Relaxed surfaces of La3In (Pm-3m)

Miller indices refer to the conventional cell with roughly a = 5.0 Å. A slab's termination, or an adsorbate's site, needn't be the most stable one. Unless it was free, the lattice is the bulk crystal's, which may come from another functional.

A (111) slab (5 In and 15 La atoms), relaxed in PBEsol with the first 4 atoms held:
20
Lattice="7.0225 0 0 3.5113 6.0817 0 0 0 27.1077" pbc="T T F"
In 0 0 13.554
La 3.511 0 13.554
La 1.756 3.041 13.554
La 5.267 3.041 13.554
La 1.854 1.071 7.826
La 5.168 1.071 7.826
La 3.511 3.94 7.826
In 7.023 4.054 7.957
In 3.511 2.027 10.631
La 7.023 2.021 10.678
La 5.261 5.071 10.678
La 8.784 5.071 10.678
La 1.75 1.01 16.43
La 5.273 1.01 16.43
La 3.511 4.061 16.43
In 7.023 4.054 16.477
In 3.511 2.027 19.151
La 7.023 2.141 19.281
La 5.366 5.011 19.281
La 8.679 5.011 19.281

A (100) slab (3 In and 9 La atoms), relaxed in PBEsol with the first 4 atoms held:
12
Lattice="4.9657 0 0 0 4.9657 0 0 0 28.0542" pbc="T T F"
In 0 0 12.786
La 2.483 2.483 12.786
La 2.483 0 15.269
La 0 2.483 15.269
La 2.483 2.483 7.504
In 0 0 7.958
La 2.483 0 10.23
La 0 2.483 10.23
La 2.483 2.483 17.693
In 0 0 17.839
La 2.483 0 20.178
La 0 2.483 20.178

A (211) slab (14 In and 42 La atoms), relaxed in PBEsol with the first 20 atoms held:
56
Lattice="7.0225 0 0 0 17.2016 0 0 0 29.8306" pbc="T T F"
In 0 5.734 12.888
La 3.511 5.734 12.888
In 0 14.335 12.888
La 3.511 14.335 12.888
La 1.756 0 13.902
La 5.267 0 13.902
La 1.756 8.601 13.902
La 5.267 8.601 13.902
La 0 2.867 14.915
In 3.511 2.867 14.915
La 0 11.468 14.915
In 3.511 11.468 14.915
La 1.756 5.734 15.929
La 5.267 5.734 15.929
La 1.756 14.335 15.929
La 5.267 14.335 15.929
In 0 0 16.943
La 3.511 0 16.943
In 0 8.601 16.943
La 3.511 8.601 16.943
La 1.767 0.092 7.98
La 5.255 0.092 7.98
La 3.511 2.716 8.776
La 3.511 10.976 8.768
In 0 2.766 8.971
In 0 11.462 9.108
La 1.749 14.226 9.826
La 5.273 14.226 9.826
La 1.672 5.746 9.887
La 5.35 5.746 9.887
La 0 8.503 10.675
In 3.511 17.182 10.821
In 3.511 8.497 10.92
La 0 17.122 10.902
La 1.78 2.859 11.857
La 5.243 2.859 11.857
La 1.836 11.442 11.874
La 5.186 11.442 11.874
La 1.78 2.875 17.974
La 5.243 2.875 17.974
La 1.836 11.494 17.956
La 5.186 11.494 17.956
La 0 5.814 18.928
In 3.511 14.439 18.91
In 3.511 5.753 19.01
La 0 14.433 19.155
La 1.672 17.189 19.944
La 5.35 17.189 19.944
La 1.749 8.71 20.004
La 5.273 8.71 20.004
In 0 11.473 20.722
In 0 2.968 20.86
La 3.511 3.018 21.055
La 3.511 11.959 21.063
La 1.767 5.641 21.851
La 5.255 5.641 21.851

A (110) slab (8 In and 24 La atoms), relaxed in PBEsol with the first 12 atoms held:
32
Lattice="7.0225 0 0 0 9.9313 0 0 0 29.685" pbc="T T F"
La 0 0 13.087
In 3.511 0 13.087
La 0 4.966 13.087
In 3.511 4.966 13.087
La 1.756 2.483 14.843
La 5.267 2.483 14.843
La 1.756 7.449 14.843
La 5.267 7.449 14.843
In 0 0 16.598
La 3.511 0 16.598
In 0 4.966 16.598
La 3.511 4.966 16.598
La 1.662 7.449 8.188
La 5.36 7.449 8.188
La 3.511 0.317 9.462
La 3.511 4.649 9.462
In 0 5.054 9.709
In 0 9.843 9.709
La 1.936 7.449 11.292
La 5.086 7.449 11.292
La 1.753 2.483 11.358
La 5.27 2.483 11.358
La 1.759 7.449 18.327
La 5.264 7.449 18.327
La 1.575 2.483 18.393
La 5.448 2.483 18.393
In 3.511 0.088 19.976
In 3.511 4.878 19.976
La 0 5.282 20.223
La 0 9.615 20.223
La 1.849 2.483 21.497
La 5.173 2.483 21.497

A (211) slab (7 In and 21 La atoms), relaxed in PBEsol with the first 12 atoms held:
28
Lattice="7.0225 0 0 0 8.6008 0 0 0 28.817" pbc="T T F"
La 1.756 2.867 11.874
La 5.267 2.867 11.874
In 0 5.734 12.888
La 3.511 5.734 12.888
La 1.756 0 13.902
La 5.267 0 13.902
La 0 2.867 14.915
In 3.511 2.867 14.915
La 1.756 5.734 15.929
La 5.267 5.734 15.929
In 0 0 16.943
La 3.511 0 16.943
La 1.779 0.016 7.974
La 5.243 0.016 7.974
La 3.511 2.752 8.691
In 0 2.707 8.934
La 1.699 5.669 9.871
La 5.324 5.669 9.871
In 3.511 8.582 10.812
La 0 8.533 10.885
La 1.79 2.945 17.915
La 5.232 2.945 17.915
In 3.511 5.803 18.9
La 0 5.865 19.166
La 1.738 0.007 19.965
La 5.284 0.007 19.965
In 0 2.777 20.668
La 3.511 3.235 20.968

A (221) slab (14 In and 42 La atoms), relaxed in PBEsol with the first 20 atoms held:
56
Lattice="7.0225 0 0 0 21.0676 0 0 0 27.2266" pbc="T T F"
La 0 8.193 11.958
In 3.511 8.193 11.958
In 0 18.727 11.958
La 3.511 18.727 11.958
La 1.756 5.267 12.786
La 5.267 5.267 12.786
La 1.756 15.801 12.786
La 5.267 15.801 12.786
In 0 2.341 13.613
La 3.511 2.341 13.613
La 0 12.875 13.613
In 3.511 12.875 13.613
La 1.756 9.949 14.441
La 5.267 9.949 14.441
La 1.756 20.482 14.441
La 5.267 20.482 14.441
In 0 7.023 15.269
La 3.511 7.023 15.269
La 0 17.556 15.269
In 3.511 17.556 15.269
La 1.896 1.865 8.005
La 5.126 1.865 8.005
La 0 19.786 8.694
La 3.511 9.364 8.825
In 3.511 20.041 8.769
In 0 9.147 8.879
La 1.896 6.38 9.324
La 5.126 6.38 9.324
La 1.686 17.051 9.498
La 5.336 17.051 9.498
In 3.511 3.531 10.344
La 3.511 13.924 10.311
In 0 14.182 10.411
La 0 3.697 10.496
La 1.741 0.639 11.117
La 5.282 0.639 11.117
La 1.731 11.184 11.057
La 5.292 11.184 11.057
La 1.741 4.043 16.11
La 5.282 4.043 16.11
La 1.731 14.565 16.169
La 5.292 14.565 16.169
La 0 0.985 16.731
In 0 11.567 16.815
In 3.511 1.15 16.882
La 3.511 11.825 16.915
La 1.686 8.698 17.729
La 5.336 8.698 17.729
La 1.896 19.369 17.902
La 5.126 19.369 17.902
In 0 16.602 18.348
La 3.511 16.386 18.401
In 3.511 5.708 18.458
La 0 5.964 18.533
La 1.896 2.817 19.221
La 5.126 2.817 19.221

A (221) slab (7 In and 21 La atoms), relaxed in PBEsol with the first 12 atoms held:
28
Lattice="7.0225 0 0 3.5113 10.5338 0 0 0 26.399" pbc="T T F"
La 1.756 0.585 11.13
La 5.267 0.585 11.13
In 3.511 8.193 11.958
La 7.023 8.193 11.958
La 1.756 5.267 12.786
La 5.267 5.267 12.786
La 3.511 2.341 13.613
In 7.023 2.341 13.613
La 5.267 9.949 14.441
La 8.778 9.949 14.441
La 3.511 7.023 15.269
In 7.023 7.023 15.269
La 1.916 1.848 7.989
La 5.106 1.848 7.989
La 3.511 9.247 8.713
In 7.023 9.475 8.746
La 5.182 6.456 9.367
La 8.863 6.456 9.367
In 3.511 3.56 10.316
La 7.023 3.616 10.493
La 1.773 4.019 16.141
La 5.25 4.019 16.141
In 3.511 1.076 16.793
La 7.023 1.243 16.906
La 5.42 8.758 17.771
La 8.625 8.758 17.771
In 3.511 6.016 18.328
La 7.023 5.805 18.395

A (311) slab (7 In and 21 La atoms), relaxed in PBEsol with the first 16 atoms held:
28
Lattice="7.0225 0 0 3.5113 11.6455 0 0 0 26.1204" pbc="T T F"
La 3.511 2.117 10.814
In 7.023 2.117 10.814
La 5.267 7.94 10.814
La 8.778 7.94 10.814
La 1.756 4.764 12.312
La 5.267 4.764 12.312
La 3.511 10.587 12.312
In 7.023 10.587 12.312
La 1.756 1.588 13.809
La 5.267 1.588 13.809
In 3.511 7.411 13.809
La 7.023 7.411 13.809
La 3.511 4.235 15.306
In 7.023 4.235 15.306
La 5.267 10.058 15.306
La 8.778 10.058 15.306
La 3.512 8.213 7.82
In 7.023 8.48 8.141
La 7.022 5.114 9.085
La 5.312 11.161 9.334
La 8.734 11.162 9.333
In 3.512 5.378 9.52
In 3.511 1.16 16.725
La 5.287 6.88 16.767
La 8.758 6.878 16.766
La 7.021 1.104 16.971
La 1.754 3.698 18.085
La 5.27 3.696 18.086

A (311) slab (7 In and 21 La atoms), relaxed in PBEsol with the first 12 atoms held:
28
Lattice="7.0225 0 0 3.5113 11.6455 0 0 0 24.6232" pbc="T T F"
La 3.511 2.117 10.814
In 7.023 2.117 10.814
La 5.267 7.94 10.814
La 8.778 7.94 10.814
La 1.756 4.764 12.312
La 5.267 4.764 12.312
La 3.511 10.587 12.312
In 7.023 10.587 12.312
La 1.756 1.588 13.809
La 5.267 1.588 13.809
In 3.511 7.411 13.809
La 7.023 7.411 13.809
La 3.509 8.059 7.734
La 1.772 2.702 7.991
La 5.235 2.691 7.996
In 7.02 8.47 8.082
La 7.015 5.246 9.047
La 5.296 11.077 9.275
La 8.756 11.069 9.278
In 3.507 5.213 9.371
In 7.027 4.315 15.252
La 5.289 10.105 15.346
La 8.749 10.097 15.348
La 3.518 4.283 15.576
In 3.514 1.058 16.541
La 5.298 6.837 16.627
La 8.762 6.826 16.633
La 7.025 1.469 16.889

A (210) slab (14 In and 42 La atoms), relaxed in PBEsol:
56
Lattice="9.9313 0 0 0 11.1036 0 0 0 31.185" pbc="T T F"
In 9.839 6.562 8.192
La 2.524 0.63 8.307
La 7.602 3.83 8.681
La 2.394 4.151 8.766
La 9.523 9.968 9.014
La 5.358 10.205 8.97
La 2.447 8.016 9.824
In 4.914 2.181 10.043
In 0.089 2.121 10.081
La 7.4 7.509 10.192
La 0.036 5.454 11.145
La 4.937 5.458 11.094
La 2.463 11.091 11.215
La 7.487 0.055 11.269
La 7.415 3.471 12.199
In 4.974 8.902 12.167
In 9.919 8.856 12.19
La 2.503 3.371 12.274
La 2.509 6.72 13.285
La 4.999 1.074 13.392
La 9.92 1.073 13.429
La 7.44 6.714 13.437
In 4.959 4.46 14.429
In 0.011 4.429 14.488
La 2.485 9.936 14.547
La 7.449 9.909 14.579
La 2.481 2.196 15.587
La 7.446 2.246 15.598
La -0.001 7.759 15.597
La 4.965 7.786 15.588
La 2.484 5.636 16.606
La 7.451 5.609 16.638
In 4.977 0.013 16.697
In 9.925 11.085 16.756
La 2.475 8.831 17.748
La 0.033 3.367 17.793
La 4.954 3.368 17.756
La 7.475 8.825 17.9
La 7.469 1.07 18.911
La 2.45 0.97 18.986
In 0.008 6.643 19.018
In 4.953 6.689 18.995
La 2.521 4.386 19.916
La 7.428 4.454 19.97
La 5.002 10.091 20.04
La 9.902 10.087 20.091
La 2.435 8.036 20.993
In 5.055 2.32 21.105
In 9.88 2.26 21.142
La 7.413 7.529 21.361
La 0.392 5.34 22.215
La 4.557 5.578 22.171
La 7.36 0.29 22.419
La 2.636 0.611 22.504
La 7.489 3.811 22.878
In 4.873 8.983 22.993

A (310) slab (14 In and 42 La atoms), relaxed in PBEsol with the first 20 atoms held:
56
Lattice="9.9313 0 0 0 15.7028 0 0 0 26.632" pbc="T T F"
In 0 1.57 11.746
In 4.966 1.57 11.746
La 0 9.422 11.746
La 4.966 9.422 11.746
La 2.483 7.066 12.531
La 7.449 7.066 12.531
La 2.483 14.918 12.531
La 7.449 14.918 12.531
La 0 4.711 13.316
La 4.966 4.711 13.316
In 0 12.562 13.316
In 4.966 12.562 13.316
La 2.483 2.355 14.101
La 7.449 2.355 14.101
La 2.483 10.207 14.101
La 7.449 10.207 14.101
La 0 0 14.886
La 4.966 0 14.886
In 0 7.851 14.886
In 4.966 7.851 14.886
La 2.483 12.832 7.886
La 2.483 5.023 8.251
La 5.339 3.3 8.748
La 9.558 3.3 8.748
In 0.013 10.922 8.909
In 4.952 10.922 8.909
La 2.483 8.475 9.091
La 7.449 8.438 9.173
La 2.483 1.1 9.281
La 7.449 0.602 9.576
La 0.167 14.14 10.132
La 4.799 14.14 10.132
In 0.041 6.282 10.178
In 4.924 6.282 10.178
La 7.449 11.938 10.918
La 2.483 3.949 10.993
La 7.449 4.01 11.057
La 2.483 11.739 11.056
La 2.483 5.412 15.575
La 7.449 5.473 15.639
La 7.449 13.386 15.576
La 2.483 13.186 15.714
In 5.007 3.14 16.454
In 9.89 3.14 16.454
La 5.132 10.985 16.5
La 9.765 10.985 16.5
La 2.483 8.82 17.056
La 7.449 8.322 17.351
La 7.449 0.947 17.541
La 2.483 0.983 17.459
In 4.979 14.202 17.723
In 9.918 14.202 17.723
La 0.374 6.122 17.884
La 4.592 6.122 17.884
La 7.449 4.398 18.381
La 7.449 12.293 18.746

A (320) slab (16 In and 48 La atoms), relaxed in PBEsol:
64
Lattice="9.9313 0 0 0 17.904 0 0 0 26.6578" pbc="T T F"
La 9.891 10.344 8.073
La 2.486 0.951 8.34
La 7.413 3.616 8.416
La 2.476 4.483 8.492
In 9.886 13.627 8.78
In 5.006 13.994 8.913
La 7.276 8.141 9.312
La 2.683 8.32 9.297
La 9.509 17.313 9.274
La 5.435 17.403 9.28
La 2.679 11.543 9.636
La 7.292 11.52 9.576
In 0.137 2.7 9.984
In 4.797 2.704 10.007
La 9.824 6.15 10.334
La 2.416 15.466 10.266
La 5.077 6.052 10.577
La 7.49 15.063 10.785
In 9.9 9.576 11.203
In 5.008 9.566 11.337
La 2.482 0.732 11.448
La 7.432 0.818 11.469
La 7.495 4.403 11.835
La 0.14 13.015 11.891
La 2.456 4.374 11.967
La 4.83 13.067 12
La 2.435 7.518 12.571
In 0.015 16.513 12.612
In 4.948 16.537 12.605
La 7.49 7.603 12.787
La 0.016 2.042 13.337
La 4.982 2.09 13.321
La 7.452 11.128 13.293
La 2.486 10.908 13.365
La 2.525 14.432 13.87
In 4.98 5.523 14.046
In 9.914 5.499 14.053
La 7.401 14.518 14.086
La 9.795 8.968 14.658
La 7.422 17.662 14.691
La 5.106 9.021 14.767
La 2.53 17.633 14.823
La 2.467 3.313 15.189
La 7.447 3.399 15.21
In 0.042 12.47 15.321
In 4.934 12.459 15.455
La 2.524 6.972 15.872
La 0.112 15.984 16.081
La 4.858 15.886 16.324
La 7.382 6.569 16.392
In 5.103 1.432 16.674
In 9.763 1.427 16.651
La 7.644 10.493 17.022
La 2.326 10.516 17.082
La 2.311 13.895 17.346
La 0.469 4.633 17.378
La 4.543 4.723 17.384
La 7.649 13.716 17.361
In 0.041 8.042 17.745
In 4.92 8.408 17.877
La 2.447 0.516 18.242
La 7.442 17.553 18.166
La 7.451 3.18 18.318
La 4.925 11.691 18.584
